Relaxed crystal structures

CsAsF4 (P21), relaxed in r2SCAN:
{"group": "P2_1", "cell": {"a": 6.632, "b": 4.799, "c": 8.507, "beta": 111.98}, "sites": [["Cs", "2a", 0.0975, 0, 0.2818], ["As", "2a", 0.4581, 1.0094, 0.8082], ["F", "2a", 0.1558, -0.0052, 0.6625], ["F", "2a", 0.2313, 0.4773, 0.0896], ["F", "2a", 0.4546, 0.6424, 0.7826], ["F", "2a", 0.4959, 0.5839, 0.3785]]}

CsAsCl4 (P21), relaxed in r2SCAN:
{"group": "P2_1", "cell": {"a": 7.503, "b": 5.584, "c": 9.842, "beta": 101.64}, "sites": [["Cs", "2a", 0.045, 0, 0.2701], ["As", "2a", 0.5084, 0.9843, 0.7813], ["Cl", "2a", 0.1903, 0.9981, 0.6383], ["Cl", "2a", 0.1848, 0.4979, 0.0777], ["Cl", "2a", 0.3773, 0.498, 0.4071], ["Cl", "2a", 0.4908, 0.5886, 0.8063]]}

CsAsCl4 (P21/c), relaxed in r2SCAN:
{"group": "P2_1/c", "cell": {"a": 8.375, "b": 14.073, "c": 6.858, "beta": 100.29}, "sites": [["Cs", "4e", 0.7425, 0.1265, 0.4895], ["As", "4e", 0.7578, 0.8283, 0.0083], ["Cl", "4e", 0.9679, 0.8106, 0.7922], ["Cl", "4e", 0.5468, 0.8131, 0.2256], ["Cl", "4e", 0.8986, 0.9392, 0.2025], ["Cl", "4e", 0.6188, 0.9396, 0.8122]]}

CsAsCl4 (Pbcm), relaxed in r2SCAN:
{"group": "Pbcm", "cell": {"a": 6.172, "b": 17.646, "c": 7.485}, "sites": [["Cs", "4d", 0.1942, 0.0913, 0.25], ["As", "4d", 0.1514, 0.8395, 0.25], ["Cl", "4c", 0.0474, 0.25, 0], ["Cl", "4d", 0.1498, 0.4074, 0.25], ["Cl", "8e", 0.3074, 0.5879, 0.5222]]}
